Relaxed structures: Pbcn Rh2O3(100) on P21/c TaON(100)

1 cell of Rh2O3(100) on 1 of TaON(100), with [010] along [010]; the film is strained by −2.8% and −3.8% in the plane and +2.9% along its normal. The learned potential PET-MAD placed the film on the substrate, for up to three pairs of terminations. DFT then relaxed up to 6 Å on each side of the interface, with the rest of the substrate held and the rest of the film rigid, and the same atoms of each slab alone.

The interface (16 N, 58 O, 28 Rh and 16 Ta atoms), relaxed in r2SCAN+rVV10:
118
Lattice="5.0313 0 0 0 5.1739 0 0 0 60.48" pbc="T T F"
O 1.169 0.209 7.839
O 1.349 2.797 7.839
Ta 2.158 1.401 8.981
Ta 0.357 3.987 8.984
N 3.767 0.172 9.572
N 3.779 2.757 9.574
N 1.295 0.059 10.326
N 1.22 2.645 10.327
Ta 4.754 1.399 10.941
Ta 2.793 3.986 10.939
O 3.395 2.288 12.067
O 4.152 4.875 12.066
O 0.858 1.373 12.72
O 1.659 3.96 12.718
Ta 2.291 2.242 13.823
Ta 0.225 4.829 13.823
N 3.742 0.995 14.555
N 3.805 3.582 14.555
N 1.29 0.886 15.114
N 1.226 3.473 15.114
Ta 4.807 2.226 15.845
Ta 2.74 4.813 15.845
O 4.168 0.496 16.969
O 3.379 3.083 16.969
O 0.864 2.208 17.587
O 1.652 4.795 17.587
Ta 0.225 0.478 18.711
Ta 2.291 3.065 18.711
N 3.742 1.818 19.443
N 3.805 4.405 19.443
N 1.29 1.709 20.002
N 1.226 4.296 20.002
Ta 2.74 0.463 20.733
Ta 4.807 3.049 20.733
O 4.167 1.32 21.853
O 3.38 3.907 21.853
O 1.648 0.442 22.479
O 0.868 3.029 22.479
Ta 0.216 1.296 23.598
Ta 2.299 3.883 23.598
N 3.803 0.055 24.308
N 3.744 2.642 24.308
N 1.296 2.525 24.9
N 1.22 5.112 24.9
Ta 2.717 1.264 25.618
Ta 4.83 3.851 25.619
O 4.211 2.083 26.606
O 3.334 4.67 26.606
O 1.726 1.213 27.556
O 0.789 3.797 27.551
Rh 0.031 2.092 28.334
Rh 2.481 4.678 28.333
O 4.042 0.552 29.134
O 3.501 3.14 29.134
Rh 2.534 1.616 29.956
Rh 5.009 4.202 29.958
O 0.72 2.341 30.289
O 1.791 4.927 30.288
O 3.212 2.393 31.689
O 4.329 4.98 31.69
Rh 5.027 1.659 32.053
Rh 2.514 4.246 32.053
O 1.52 0.545 32.854
O 0.991 3.132 32.855
Rh 2.513 2.018 33.652
Rh 5.029 4.605 33.652
O 4.329 1.298 33.998
O 3.212 3.888 34
O 1.814 1.3 35.428
O 0.698 3.888 35.429
Rh 5.029 2.019 35.775
Rh 2.512 4.607 35.777
O 4.03 0.554 36.576
O 3.51 3.141 36.575
Rh 2.51 1.676 37.377
Rh 5.028 4.263 37.378
O 0.693 2.392 37.728
O 1.812 4.982 37.73
O 3.207 2.393 39.154
O 4.328 4.98 39.153
Rh 5.025 1.674 39.505
Rh 2.512 4.263 39.506
O 1.513 0.555 40.306
O 0.994 3.138 40.306
Rh 2.513 2.018 41.105
Rh 5.029 4.605 41.106
O 4.329 1.298 41.451
O 3.212 3.888 41.454
O 1.814 1.3 42.882
O 0.698 3.888 42.883
Rh 5.029 2.019 43.228
Rh 2.512 4.607 43.23
O 4.03 0.554 44.03
O 3.51 3.141 44.028
Rh 2.51 1.676 44.831
Rh 5.028 4.263 44.831
O 0.693 2.392 45.181
O 1.812 4.982 45.184
O 3.207 2.393 46.608
O 4.328 4.98 46.607
Rh 5.025 1.674 46.958
Rh 2.512 4.263 46.96
O 1.512 0.557 47.758
O 0.993 3.142 47.76
Rh 2.517 2.026 48.558
Rh 5.022 4.614 48.558
O 4.327 1.299 48.899
O 3.211 3.887 48.901
O 1.82 1.333 50.335
O 0.687 3.922 50.334
Rh 5.018 2.039 50.711
Rh 2.52 4.627 50.712
O 4.038 0.562 51.545
O 3.497 3.146 51.541
Rh 2.45 1.652 52.267
Rh 0.053 4.238 52.266
O 0.682 2.418 52.606
O 1.822 5.003 52.606

The strained slab of Pbcn Rh2O3(100) alone (42 O and 28 Rh atoms), relaxed in r2SCAN+rVV10:
70
Lattice="5.0313 0 0 0 5.1739 0 0 0 38.4" pbc="T T F"
O 1.82 1.267 6.934
O 0.693 3.854 6.933
Rh 0.06 2.045 7.279
Rh 2.454 4.632 7.279
O 4.039 0.549 8.004
O 3.506 3.136 8.004
Rh 2.53 1.658 8.817
Rh 5.016 4.245 8.817
O 0.692 2.36 9.183
O 1.823 4.947 9.183
O 3.222 2.384 10.613
O 4.323 4.971 10.613
Rh 5.024 1.653 10.953
Rh 2.521 4.24 10.953
O 1.524 0.541 11.748
O 0.99 3.128 11.749
Rh 2.515 2.015 12.55
Rh 5.03 4.603 12.55
O 4.331 1.295 12.896
O 3.214 3.885 12.898
O 1.816 1.298 14.326
O 0.699 3.885 14.327
Rh 5.031 2.016 14.673
Rh 2.514 4.605 14.675
O 4.032 0.552 15.474
O 3.511 3.139 15.473
Rh 2.511 1.674 16.275
Rh 5.029 4.26 16.276
O 0.695 2.39 16.626
O 1.813 4.98 16.628
O 3.209 2.391 18.052
O 4.329 4.978 18.051
Rh 5.026 1.672 18.403
Rh 2.513 4.26 18.404
O 1.514 0.552 19.204
O 0.995 3.136 19.204
Rh 2.515 2.015 20.003
Rh 5.03 4.603 20.004
O 4.331 1.295 20.349
O 3.214 3.885 20.352
O 1.816 1.298 21.78
O 0.699 3.885 21.781
Rh 5.031 2.016 22.126
Rh 2.514 4.605 22.128
O 4.032 0.552 22.928
O 3.511 3.139 22.926
Rh 2.511 1.674 23.729
Rh 5.029 4.26 23.73
O 0.695 2.39 24.079
O 1.813 4.98 24.082
O 3.209 2.391 25.506
O 4.329 4.978 25.505
Rh 5.026 1.672 25.856
Rh 2.513 4.26 25.858
O 1.514 0.554 26.656
O 0.995 3.14 26.658
Rh 2.518 2.024 27.456
Rh 5.023 4.612 27.456
O 4.328 1.297 27.797
O 3.212 3.885 27.799
O 1.821 1.331 29.233
O 0.688 3.92 29.232
Rh 5.019 2.037 29.609
Rh 2.521 4.624 29.61
O 4.04 0.56 30.443
O 3.499 3.143 30.439
Rh 2.452 1.65 31.165
Rh 0.055 4.236 31.164
O 0.684 2.415 31.504
O 1.824 5 31.505
